Relaxed structures from a DFT study of an O vacancy near the interface of HfO2/SiO2 on Si(001)

They can include metastable forms and reference structures, such as a clean host or a free molecule. Learned potentials proposed many of the starting structures, and made any amorphous part.

A periodic cell (H4Hf33O129Si122, charge +1, net moment 1 μB), relaxed in r2SCAN:
288
Lattice="10.8885 0 0 0 10.8885 0 1.0762 -0.3654 37.9438" pbc="T T T"
O 2.827 2.745 0.134
O 8.289 8.129 0.183
Si 4.02 3.856 0.277
Si 9.449 9.269 0.251
Si 1.575 1.737 0.411
Si 1.99 7.05 0.367
Si 4.078 9.397 0.42
Si 7.188 6.973 0.485
Si 7.5 1.802 0.555
Si 9.164 3.589 0.597
Si 0.224 8.151 1.54
Si 2.804 0.063 1.621
Si 5.658 2.783 1.645
Si 8.47 0.028 1.711
Si 3.015 5.471 1.718
Si 5.613 8.2 1.736
Si 0.081 2.774 1.849
Si 8.292 5.395 1.798
Si 4.246 1.396 2.982
Si 9.759 6.812 3.004
Si 1.499 9.547 3.004
Si 7.008 9.589 3.045
Si 1.535 4.176 3.072
Si 4.316 6.822 3.135
Si 9.754 1.316 3.201
Si 6.899 4.119 3.156
Si 5.603 0.048 4.392
Si 2.902 2.761 4.386
Si 2.883 8.212 4.398
Si 8.376 8.189 4.377
Si 0.227 -0.03 4.505
Si 8.316 2.732 4.454
Si 0.188 5.512 4.45
Si 5.621 5.485 4.541
Si 1.575 1.401 5.804
Si 6.94 1.394 5.801
Si 4.221 4.108 5.817
Si 9.698 4.125 5.793
Si 1.533 6.876 5.802
Si 7.026 6.864 5.818
Si 9.7 9.526 5.812
Si 4.251 9.574 5.78
Si 8.327 0.034 7.13
Si 11.069 2.763 7.15
Si 2.917 0.052 7.188
Si 5.591 2.757 7.175
Si 2.88 5.504 7.15
Si 8.36 5.489 7.193
Si 5.63 8.224 7.154
Si 11.058 8.195 7.193
Si 9.68 1.399 8.498
Si 6.96 4.12 8.526
Si 1.527 4.155 8.512
Si 4.254 6.851 8.511
Si 1.528 9.574 8.537
Si 6.986 9.594 8.523
Si 4.258 1.417 8.581
Si 9.704 6.855 8.582
Si 11.015 0.036 9.875
Si 5.655 0.057 9.913
Si 8.314 2.744 9.88
Si 2.878 2.824 9.9
Si 5.602 5.489 9.885
Si 11.077 5.484 9.916
Si 2.914 8.222 9.888
Si 8.328 8.254 9.917
Si 1.469 1.44 11.178
Si 9.668 4.114 11.22
Si 6.937 6.883 11.231
Si 4.302 9.576 11.249
Si 6.998 1.397 11.326
Si 4.26 4.159 11.305
Si 1.55 6.873 11.263
Si 9.662 9.621 11.332
Si 2.919 0.141 12.456
Si 8.339 5.543 12.526
Si 10.947 2.701 12.59
Si 11.077 8.246 12.616
Si 5.629 2.772 12.663
Si 2.915 5.56 12.667
Si 5.628 8.21 12.686
Si 8.294 0.05 12.803
Si 1.474 4.098 13.796
Si 1.602 9.691 13.815
Si 7 4.22 13.927
Si 9.69 6.872 13.937
Si 4.246 1.373 13.975
Si 4.203 6.953 14.138
Si 9.627 1.437 14.202
Si 6.95 9.525 14.195
Si 2.61 2.585 15.131
Si 10.891 5.281 15.133
Si 0.512 0.279 15.266
Si 5.886 5.772 15.28
Si 3.238 8.841 15.267
Si 5.056 10.458 15.284
Si 8.535 3.231 15.399
Si 8.202 7.889 15.47
O 1.556 1.466 15.7
O 9.771 4.241 15.807
O 7.022 6.809 15.852
H 0.801 5.954 16.183
O 3.088 3.382 16.475
H 5.328 -0.005 16.69
O 5.379 5.027 16.671
O 11.205 10.337 16.67
O 7.662 3.024 16.815
O 2.486 8.704 16.752
O 8.949 8.155 16.926
Si 1.316 9.455 17.609
Si 2.604 3.463 18.007
O 10.083 6.009 18.039
O 1.075 4.029 18.085
Si 5.124 5.147 18.238
Si 9.817 7.604 18.185
O 11.242 8.353 18.307
Si 7.785 3.195 18.407
O 2.787 2.03 18.704
O 9.302 3.617 18.734
O 3.744 4.445 18.695
Si 10.601 4.641 18.738
O 2.057 10.359 18.729
O 6.581 4.433 19.013
O 7.262 1.881 19.152
Si 2.166 0.837 19.6
O 8.973 7.827 19.577
O 0.652 1.34 19.93
O 6.684 10.242 19.968
O 9.13 0.482 20.32
Si 7.514 0.731 20.293
O 10.914 4.91 20.282
Si 6.578 4.901 20.776
O 3.021 0.604 20.94
Si 10.43 1.098 21.05
O 6.474 6.488 21.062
O 7.969 4.295 21.228
Si 9.192 7.987 21.17
Hf 6.008 8.846 21.189
O 5.283 4.086 21.313
O 3.289 5.75 21.585
O 10.318 8.967 21.604
O 7.125 1.264 21.742
O 4.203 8.2 21.753
O 10.145 2.465 21.942
Hf 9.898 4.493 21.872
O 9.33 6.56 21.979
O 1.598 7.745 22.049
O 7.804 8.485 21.975
Si 3.92 4.365 22.14
O 2.887 3.138 22.178
O 11.012 0.272 22.32
Si 3.048 7.188 22.279
O 5.451 10.253 22.542
Hf 3.241 1.06 22.869
Hf 0.733 9.237 23.086
O 11.414 4.868 23.173
Hf 7.634 6.632 23.253
O 2.644 9.951 23.296
Hf 6.59 0.826 23.599
O 4.98 1.984 23.619
O 1.628 1.801 23.739
O 6.531 5.015 23.696
O 3.891 4.639 23.782
O 8.946 4.838 23.916
O 5.91 7.577 23.889
Hf 10.482 1.525 23.979
O 8.449 1.943 24.027
O 3.374 7.218 23.959
Hf 4.482 9.172 24.079
Hf 1.937 3.805 24.195
O 11.5 7.792 24.593
O 8.743 7.384 24.742
O 10.7 10.572 24.718
Hf 10.473 5.999 24.763
Hf 7.556 3.592 24.925
Hf 5.088 5.917 24.913
O 6.245 10.072 24.889
O 3.775 0.377 25.087
O 11.057 3.085 25.252
O 1.429 5.464 25.504
O 6.621 1.614 25.602
O 5.661 4.031 25.783
O 2.791 2.998 25.893
Hf 2.192 7.312 25.946
Hf 4.65 2.212 25.986
O 3.756 8.735 25.971
O 6.726 6.234 26.264
O 3.807 6.009 26.459
O 8.64 9.695 26.496
O 9.821 5.976 26.618
O 1.504 0.756 26.845
O 8.042 3.707 26.833
Hf 8.316 7.535 26.774
O 1.284 9.08 26.829
Hf 10.538 10.402 26.769
Hf 6.824 10.559 26.767
Hf 3.047 10.417 26.869
O 9.972 1.441 26.983
Hf 0.987 2.69 27.152
O 4.812 0.611 27.393
O 6.531 8.719 27.574
Hf 6.518 4.799 27.78
O 5.075 3.192 28.019
O 1.958 6.912 28.033
O 9.953 7.895 28.062
O 7.383 0.998 28.209
O 10.43 3.889 28.191
Hf 8.907 2.457 28.347
O 2.346 3.74 28.3
Hf 3.305 5.508 28.451
O 8.002 6.092 28.494
Hf 9.941 5.815 28.773
O 5.226 6.207 28.809
O 2.785 9.664 28.839
O 10.638 10.317 28.849
Hf 0.823 8.489 28.968
Hf 5.696 1.667 29.234
O 0.963 1.845 29.323
O 7.303 3.409 29.36
Hf 5.784 8.182 29.385
O 5.47 10.385 29.72
O 3.772 1.434 29.866
O 11.114 6.886 30.098
O 9.318 1.873 30.244
Hf 2.406 2.913 30.198
O 2.981 5.049 30.352
O 7.383 8.09 30.38
Hf 3.623 10.287 30.497
Hf 10.922 0.47 30.572
O 9.544 4.652 30.72
O 4.393 8.365 30.838
O 0.921 9.331 30.869
O 5.852 2.492 31.213
Hf 7.936 3.225 31.367
O 1.973 0.828 31.581
O 1.071 3.671 31.604
Si 10.592 4.475 31.935
Si 7.728 8.349 31.941
O 3.503 3.326 32.077
O 7.087 4.902 32.061
Hf 11.185 7.833 32.141
O 2.409 7.172 32.246
O 9.193 7.791 32.189
O 9.897 0.078 32.254
O 7.495 9.907 32.277
Hf 2.53 5.146 32.45
Si 4.85 2.564 32.509
O 7.81 1.668 32.569
O 11.252 5.778 32.61
O 3.238 9.799 32.655
O 6.51 7.556 32.771
Si 8.419 0.217 32.896
O 4.294 1.074 32.874
O 4.736 5.902 32.93
Si 2.777 0.441 32.973
O 9.773 3.56 33.033
Hf 4.073 7.908 32.952
Si 6.386 5.896 33.094
O 5.453 3.29 33.837
O 11.197 8.697 33.918
O 1.95 0.738 34.293
O 2.449 5.176 34.407
O 8.254 0.049 34.518
O 7.194 5.79 34.504
Si 9.989 3.409 34.702
O 3.423 7.588 34.796
O 11.512 2.845 35.036
O 8.784 2.487 35.214
O 9.26 7.437 35.226
O 3.49 2.51 35.309
O 9.647 4.885 35.256
Si 1.961 1.92 35.423
Si 5.114 2.775 35.371
Si 2.445 6.429 35.433
Si 10.753 8.117 35.355
Si 7.812 1.222 35.543
O 6.199 1.548 35.512
Si 8.493 6.028 35.468
O 11.826 6.959 35.707
O 5.429 3.787 36.611
O 10.801 9.201 36.593
O 1.856 1.25 36.894
O 2.868 5.882 36.903
O 8.167 0.778 37.045
O 7.875 5.971 36.968
H 10.726 3.642 37.208
H 5.801 9.614 37.156
O 4.07 7.901 37.876

A periodic cell (H4Hf33O129Si122, charge +1, net moment 1 μB), relaxed in r2SCAN:
288
Lattice="10.8885 0 0 0 10.8885 0 1.0762 -0.3654 37.9438" pbc="T T T"
O 2.827 2.761 0.131
O 8.288 8.147 0.18
Si 9.447 9.287 0.248
Si 4.019 3.873 0.273
Si 1.573 1.756 0.407
Si 1.988 7.068 0.364
Si 4.077 9.415 0.415
Si 7.184 6.992 0.479
Si 7.498 1.82 0.556
Si 9.162 3.606 0.595
Si 0.221 8.167 1.536
Si 2.801 0.079 1.615
Si 5.654 2.8 1.643
Si 8.467 0.044 1.708
Si 3.013 5.487 1.713
Si 5.61 8.217 1.733
Si 0.079 2.79 1.846
Si 8.287 5.412 1.792
Si 4.243 1.411 2.977
Si 9.756 6.827 2.998
Si 1.497 9.562 2.999
Si 7.005 9.604 3.041
Si 1.533 4.191 3.068
Si 4.314 6.837 3.13
Si 9.752 1.33 3.197
Si 6.897 4.135 3.152
Si 5.599 0.061 4.387
Si 8.313 2.745 4.449
Si 2.898 2.774 4.381
Si 0.184 5.525 4.445
Si 2.88 8.225 4.392
Si 8.373 8.202 4.372
Si 0.225 -0.017 4.499
Si 5.617 5.498 4.537
Si 1.571 1.413 5.799
Si 6.936 1.407 5.795
Si 4.217 4.12 5.812
Si 9.695 4.137 5.787
Si 1.528 6.889 5.795
Si 7.022 6.876 5.813
Si 9.696 9.538 5.806
Si 4.247 9.585 5.774
Si 8.322 0.044 7.123
Si 11.063 2.773 7.144
Si 2.874 5.514 7.143
Si 5.624 8.233 7.148
Si 2.911 0.061 7.182
Si 5.585 2.768 7.168
Si 8.354 5.498 7.186
Si 11.053 8.205 7.186
Si 9.674 1.409 8.492
Si 6.953 4.129 8.519
Si 1.521 4.165 8.504
Si 4.248 6.86 8.505
Si 1.522 9.583 8.531
Si 6.98 9.603 8.515
Si 4.252 1.425 8.573
Si 9.698 6.864 8.574
Si 11.007 0.042 9.868
Si 5.648 0.064 9.905
Si 2.87 2.832 9.89
Si 8.305 2.752 9.873
Si 5.594 5.496 9.878
Si 11.068 5.491 9.908
Si 2.906 8.229 9.882
Si 8.32 8.261 9.908
Si 1.461 1.448 11.168
Si 9.659 4.122 11.211
Si 6.93 6.89 11.223
Si 4.296 9.582 11.241
Si 6.988 1.403 11.318
Si 4.251 4.164 11.297
Si 1.541 6.879 11.255
Si 9.652 9.626 11.324
Si 2.912 0.148 12.444
Si 8.329 5.549 12.52
Si 10.936 2.706 12.578
Si 11.065 8.25 12.608
Si 5.618 2.775 12.656
Si 2.904 5.562 12.657
Si 5.62 8.213 12.678
Si 8.282 0.053 12.795
Si 1.461 4.101 13.787
Si 1.595 9.695 13.798
Si 6.99 4.222 13.918
Si 9.679 6.877 13.934
Si 4.235 1.376 13.969
Si 4.194 6.952 14.126
Si 9.617 1.439 14.189
Si 6.939 9.529 14.19
Si 2.594 2.586 15.121
Si 10.879 5.282 15.127
Si 0.502 0.279 15.249
Si 3.225 8.836 15.248
Si 5.873 5.77 15.274
Si 5.041 10.458 15.278
Si 8.524 3.23 15.387
Si 8.188 7.89 15.467
O 1.543 1.465 15.694
O 9.758 4.24 15.8
O 7.007 6.811 15.845
H 0.786 5.952 16.182
O 3.069 3.393 16.461
O 11.185 10.324 16.645
H 5.312 -0.007 16.684
O 5.371 5.022 16.666
O 2.462 8.681 16.726
O 7.65 3.015 16.802
O 8.927 8.148 16.928
Si 1.295 9.438 17.581
Si 2.59 3.463 17.994
O 10.063 5.999 18.039
O 1.063 4.029 18.084
Si 5.118 5.132 18.233
Si 9.798 7.594 18.183
O 11.224 8.345 18.294
Si 7.777 3.173 18.394
O 2.768 2.021 18.674
O 9.29 3.601 18.723
O 3.736 4.432 18.689
Si 10.585 4.631 18.737
O 2.045 10.347 18.689
O 6.57 4.405 19.009
O 7.264 1.847 19.127
Si 2.15 0.822 19.56
O 8.963 7.817 19.581
O 0.639 1.318 19.91
O 6.683 10.209 19.959
O 9.126 0.453 20.32
Si 7.511 0.701 20.272
O 10.891 4.894 20.283
Si 6.571 4.875 20.773
O 3.016 0.58 20.892
Si 10.429 1.074 21.042
O 6.463 6.461 21.06
O 7.96 4.266 21.227
Si 9.181 7.963 21.176
Hf 6.002 8.807 21.179
O 5.281 4.056 21.319
O 3.291 5.722 21.602
O 10.307 8.94 21.618
O 7.113 1.251 21.716
O 4.196 8.173 21.75
O 10.148 2.442 21.932
Hf 9.883 4.469 21.877
O 9.315 6.535 21.979
O 7.793 8.459 21.981
Si 3.917 4.332 22.142
O 1.587 7.701 22.066
O 2.879 3.111 22.158
O 11.025 0.25 22.308
Si 3.045 7.162 22.291
O 5.467 10.216 22.535
Hf 3.205 1.017 22.816
Hf 0.727 9.205 23.093
O 11.408 4.857 23.167
Hf 7.633 6.606 23.272
O 2.636 9.919 23.251
Hf 6.618 0.796 23.572
O 4.962 1.934 23.592
O 1.629 1.781 23.729
O 6.531 4.977 23.725
O 3.895 4.584 23.793
O 8.944 4.834 23.925
O 5.91 7.552 23.899
Hf 10.484 1.498 23.974
O 8.46 1.926 24.012
O 3.384 7.192 23.966
Hf 4.479 9.152 24.079
Hf 1.912 3.795 24.19
O 11.509 7.786 24.618
O 8.749 7.394 24.737
O 10.7 10.55 24.716
Hf 10.48 6 24.763
Hf 5.091 5.885 24.925
O 6.235 10.079 24.894
O 3.749 0.325 25.026
Hf 7.558 3.573 24.962
O 11.048 3.063 25.243
O 1.431 5.449 25.499
O 6.63 1.619 25.554
Hf 4.6 2.165 25.751
O 5.644 3.985 25.838
O 2.776 2.985 25.892
Hf 2.211 7.291 25.985
O 3.761 8.743 25.978
O 6.735 6.243 26.262
O 3.822 6 26.457
O 8.631 9.735 26.489
O 9.815 5.974 26.611
O 1.491 0.749 26.822
Hf 8.324 7.559 26.768
O 1.316 9.084 26.837
Hf 10.55 10.387 26.78
Hf 6.839 10.598 26.766
O 8.033 3.726 26.858
Hf 3.045 10.435 26.874
O 9.956 1.425 26.999
Hf 0.971 2.687 27.162
O 4.738 0.81 27.335
O 6.538 8.762 27.55
Hf 6.543 4.88 27.838
O 2.013 6.894 28.046
O 10.001 7.926 28.003
O 7.307 1.09 28.186
O 10.414 3.892 28.186
O 4.957 3.583 28.335
O 2.278 3.761 28.303
Hf 8.905 2.465 28.356
Hf 3.409 5.443 28.462
O 8.036 6.158 28.509
Hf 9.969 5.829 28.757
O 5.261 6.333 28.815
O 2.801 9.701 28.838
O 10.655 10.312 28.85
Hf 0.868 8.486 28.962
Hf 5.636 1.84 29.197
O 0.953 1.845 29.316
O 7.33 3.453 29.369
Hf 5.79 8.279 29.382
O 5.444 10.453 29.644
O 3.76 1.487 29.87
O 11.11 6.909 30.086
O 9.311 1.87 30.247
Hf 2.381 2.946 30.195
O 2.963 5.079 30.351
O 7.402 8.17 30.362
Hf 3.636 10.34 30.498
Hf 10.925 0.471 30.571
O 9.556 4.666 30.715
O 4.42 8.442 30.862
O 0.943 9.344 30.863
O 5.865 2.507 31.213
Hf 7.949 3.24 31.376
O 1.965 0.854 31.579
O 1.071 3.689 31.622
Si 10.595 4.503 31.939
Si 7.734 8.383 31.931
O 3.512 3.359 32.062
O 7.089 4.917 32.058
Hf 11.189 7.861 32.138
O 2.417 7.2 32.237
O 9.198 7.82 32.178
O 9.9 0.082 32.255
O 7.489 9.932 32.296
Hf 2.54 5.175 32.448
Si 4.851 2.588 32.5
O 7.824 1.691 32.587
O 11.257 5.809 32.605
O 6.519 7.575 32.746
O 3.226 9.827 32.666
Si 8.426 0.235 32.906
O 4.285 1.099 32.856
O 4.738 5.931 32.924
Hf 4.074 7.942 32.95
Si 2.767 0.467 32.972
O 9.768 3.592 33.036
Si 6.389 5.921 33.081
O 5.452 3.308 33.832
O 11.199 8.72 33.916
O 1.941 0.772 34.29
O 2.45 5.201 34.405
O 8.269 0.069 34.528
O 7.192 5.819 34.495
Si 9.986 3.438 34.705
O 3.423 7.613 34.796
O 11.511 2.878 35.038
O 8.785 2.514 35.221
O 9.258 7.464 35.222
O 3.49 2.532 35.306
O 9.644 4.913 35.258
Si 1.958 1.951 35.422
Si 5.116 2.795 35.365
Si 2.445 6.454 35.43
Si 10.752 8.14 35.352
Si 7.815 1.245 35.544
O 6.201 1.568 35.505
Si 8.489 6.056 35.462
O 11.825 6.983 35.705
O 5.431 3.804 36.608
O 10.8 9.223 36.591
O 1.852 1.276 36.891
O 2.866 5.901 36.899
O 8.162 0.8 37.047
O 7.866 5.998 36.961
H 10.723 3.656 37.206
H 5.802 9.629 37.151
O 4.069 7.918 37.874

A periodic cell (H4Hf33O129Si122, charge +1, net moment 1 μB), relaxed in r2SCAN:
288
Lattice="10.8885 0 0 0 10.8885 0 1.0762 -0.3654 37.9438" pbc="T T T"
O 2.861 2.728 0.16
O 8.328 8.11 0.213
Si 9.473 9.263 0.241
Si 4.043 3.85 0.266
Si 2.017 7.037 0.345
Si 1.597 1.729 0.398
Si 4.119 9.382 0.399
Si 7.524 1.792 0.539
Si 7.211 6.962 0.476
Si 9.198 3.574 0.583
Si 0.256 8.138 1.532
Si 2.838 0.044 1.602
Si 5.688 2.771 1.643
Si 8.492 0.015 1.704
Si 3.037 5.456 1.713
Si 5.644 8.187 1.737
Si 0.107 2.756 1.849
Si 8.322 5.374 1.785
Si 4.283 1.368 2.959
Si 9.797 6.784 2.98
Si 1.541 9.522 2.984
Si 7.047 9.564 3.033
Si 1.572 4.147 3.057
Si 6.939 4.094 3.144
Si 4.351 6.796 3.117
Si 9.789 1.286 3.186
Si 5.639 0.018 4.379
Si 2.94 2.726 4.373
Si 8.355 2.699 4.442
Si 0.222 5.478 4.437
Si 2.92 8.181 4.386
Si 8.416 8.154 4.364
Si 5.655 5.453 4.528
Si 0.265 10.823 4.488
Si 1.616 1.357 5.781
Si 6.987 1.352 5.779
Si 4.265 4.065 5.795
Si 9.743 4.081 5.772
Si 1.577 6.832 5.777
Si 7.068 6.821 5.795
Si 4.295 9.533 5.758
Si 9.746 9.483 5.79
Si 8.371 -0.017 7.113
Si 0.223 2.713 7.133
Si 2.923 5.456 7.134
Si 5.672 8.175 7.137
Si 2.959 0.003 7.167
Si 5.639 2.71 7.151
Si 8.401 5.437 7.17
Si 0.214 8.144 7.171
Si 9.727 1.343 8.474
Si 4.316 1.358 8.541
Si 1.578 4.096 8.485
Si 7.005 4.066 8.499
Si 4.304 6.795 8.491
Si 9.753 6.793 8.546
Si 1.579 9.512 8.505
Si 7.035 9.532 8.498
Si 11.063 -0.037 9.845
Si 5.699 -0.009 9.887
Si 8.355 2.684 9.857
Si 2.946 2.763 9.861
Si 5.653 5.429 9.871
Si 11.124 5.423 9.887
Si 2.961 8.162 9.871
Si 8.374 8.174 9.888
Si 1.554 1.357 11.109
Si 9.712 4.056 11.179
Si 1.602 6.801 11.232
Si 6.99 6.813 11.218
Si 4.362 9.501 11.227
Si 7.039 1.327 11.289
Si 4.316 4.088 11.279
Si 9.714 9.526 11.287
Si 2.976 0.065 12.437
Si 11.032 2.62 12.486
Si 8.387 5.466 12.528
Si 5.681 2.7 12.646
Si 2.972 5.493 12.639
Si 11.125 8.157 12.596
Si 8.334 -0.056 12.734
Si 5.677 8.132 12.682
Si 1.517 4.02 13.718
Si 1.68 9.579 13.777
Si 7.066 4.117 13.916
Si 9.746 6.795 13.937
Si 4.293 1.301 13.956
Si 9.751 1.305 14.022
Si 4.265 6.856 14.13
Si 7.003 9.454 14.175
Si 2.623 2.514 15.085
Si 10.941 5.162 15.1
Si 0.567 0.158 15.21
Si 8.668 3.002 15.24
Si 5.935 5.654 15.306
Si 3.291 8.748 15.27
Si 5.105 10.386 15.271
Si 8.25 7.817 15.477
O 1.581 1.37 15.611
O 9.834 4.075 15.699
O 7.072 6.73 15.769
H 0.858 5.788 16.169
O 3.034 3.355 16.402
O 7.897 2.43 16.558
O 11.223 10.231 16.609
H 5.391 -0.071 16.669
O 5.408 5.002 16.686
O 2.509 8.643 16.731
O 8.934 8.076 16.946
Si 1.298 9.341 17.592
Si 2.66 3.348 17.982
O 10.063 5.894 17.967
Si 7.676 2.94 18.105
O 1.134 3.979 18.142
Si 5.592 4.344 18.159
Si 9.799 7.476 18.202
O 11.236 8.215 18.244
O 2.675 1.833 18.517
O 9.195 3.503 18.512
O 4.027 4.012 18.619
Si 10.523 4.485 18.664
O 1.962 10.227 18.762
O 7.264 1.67 19.017
O 6.097 5.44 19.254
Si 2.073 0.757 19.549
O 8.996 7.719 19.612
O 0.583 1.305 19.905
O 6.642 10.151 19.977
O 10.73 4.775 20.225
O 9.092 0.39 20.338
Si 7.481 0.645 20.25
Si 6.414 5.197 20.827
O 2.951 0.617 20.888
Si 10.363 1.085 21.037
O 7.845 4.55 21.165
Si 9.206 8.017 21.202
Hf 5.999 8.857 21.308
O 5.288 4.189 21.448
O 6.38 6.699 21.458
O 10.382 8.989 21.512
O 7.08 1.256 21.679
O 3.26 5.792 21.652
O 10.035 2.465 21.898
Hf 9.744 4.503 21.853
O 4.149 8.272 21.868
O 7.865 8.606 22.024
O 9.341 6.625 22.081
O 1.551 7.731 22.13
O 2.858 3.177 22.177
Si 3.892 4.404 22.199
O 10.962 0.299 22.327
Si 3.016 7.221 22.356
O 5.386 10.322 22.58
Hf 3.161 1.071 22.806
Hf 0.681 9.263 23.095
O 11.311 4.863 23.152
Hf 7.586 6.673 23.312
O 2.566 9.991 23.279
Hf 6.578 0.882 23.56
O 4.911 2.005 23.603
O 1.575 1.837 23.711
O 6.476 5.053 23.812
O 3.837 4.646 23.852
Hf 10.426 1.563 23.956
O 8.405 2.017 24.013
O 8.87 4.896 23.952
O 3.345 7.247 24.032
O 5.882 7.653 24.012
Hf 4.43 9.226 24.117
Hf 1.848 3.854 24.176
O 11.46 7.86 24.639
Hf 10.43 6.068 24.735
O 10.636 10.626 24.729
O 8.719 7.478 24.78
O 6.212 10.172 24.898
O 3.711 0.371 25.044
Hf 7.506 3.644 25.006
Hf 5.045 5.965 24.977
O 11.001 3.102 25.253
O 1.378 5.511 25.474
O 6.585 1.698 25.563
Hf 4.549 2.233 25.736
O 2.716 3.033 25.894
O 5.59 4.047 25.917
Hf 2.154 7.347 25.997
O 3.715 8.802 26.019
O 6.693 6.303 26.322
O 3.76 6.057 26.499
O 8.599 9.793 26.518
O 9.784 6.023 26.607
Hf 6.813 -0.226 26.762
O 1.451 0.801 26.844
Hf 8.292 7.612 26.78
Hf 10.517 10.445 26.779
O 7.993 3.783 26.902
O 1.274 9.142 26.859
Hf 3.015 10.499 26.894
O 9.92 1.479 27.025
Hf 0.931 2.74 27.149
O 4.689 0.9 27.351
O 6.496 8.831 27.558
Hf 6.503 4.936 27.883
O 9.966 7.967 28.021
O 1.938 6.927 28.062
O 7.265 1.148 28.197
O 10.384 3.936 28.201
O 2.237 3.811 28.312
Hf 8.87 2.517 28.37
O 4.902 3.669 28.428
Hf 3.367 5.496 28.477
O 8.015 6.191 28.545
Hf 9.947 5.878 28.744
O 5.215 6.401 28.844
O 2.768 9.738 28.854
O 10.618 10.356 28.866
Hf 0.829 8.534 28.966
Hf 5.595 1.893 29.199
O 0.921 1.888 29.345
O 7.291 3.488 29.4
Hf 5.762 8.339 29.384
O 5.402 10.494 29.655
O 3.725 1.522 29.897
O 11.064 6.958 30.111
Hf 2.355 2.988 30.19
O 9.272 1.9 30.269
O 2.906 5.132 30.372
O 7.375 8.213 30.369
Hf 3.597 10.375 30.509
Hf 10.895 0.51 30.575
O 9.53 4.681 30.743
O 4.398 8.483 30.886
O 0.925 9.381 30.877
O 5.85 2.513 31.236
Hf 7.924 3.259 31.384
O 1.94 0.875 31.603
O 1.055 3.709 31.646
Si 7.706 8.422 31.935
Si 10.575 4.521 31.955
O 3.502 3.399 32.065
O 7.071 4.941 32.077
Hf 11.159 7.884 32.12
O 9.168 7.866 32.206
O 9.879 0.105 32.269
O 2.39 7.23 32.255
O 7.454 9.971 32.304
Hf 2.511 5.202 32.442
Si 4.827 2.613 32.505
O 7.81 1.728 32.634
O 11.231 5.833 32.619
O 3.209 9.853 32.697
O 6.499 7.607 32.76
Si 8.406 0.262 32.908
O 4.253 1.137 32.896
O 4.721 5.959 32.941
Hf 4.053 7.969 32.945
Si 2.742 0.489 32.986
O 9.767 3.605 33.067
Si 6.37 5.953 33.086
O 5.436 3.327 33.844
O 11.2 8.723 33.927
O 1.921 0.787 34.313
O 2.43 5.203 34.412
O 8.264 0.073 34.537
O 7.18 5.846 34.506
Si 9.982 3.448 34.719
O 3.414 7.627 34.816
O 11.505 2.893 35.08
O 3.485 2.544 35.345
O 8.792 2.519 35.266
O 9.636 4.918 35.288
O 9.256 7.472 35.251
Si 10.757 8.138 35.349
Si 1.952 1.965 35.432
Si 5.111 2.801 35.362
Si 2.441 6.459 35.422
Si 7.812 1.249 35.542
O 6.199 1.578 35.524
Si 8.482 6.064 35.459
O 11.825 6.988 35.743
O 5.438 3.804 36.617
O 10.803 9.224 36.599
O 1.858 1.272 36.905
O 2.873 5.882 36.892
O 8.154 0.777 37.048
O 7.862 5.995 36.968
H 5.847 9.588 37.136
H 10.778 3.645 37.211
O 4.113 7.878 37.883
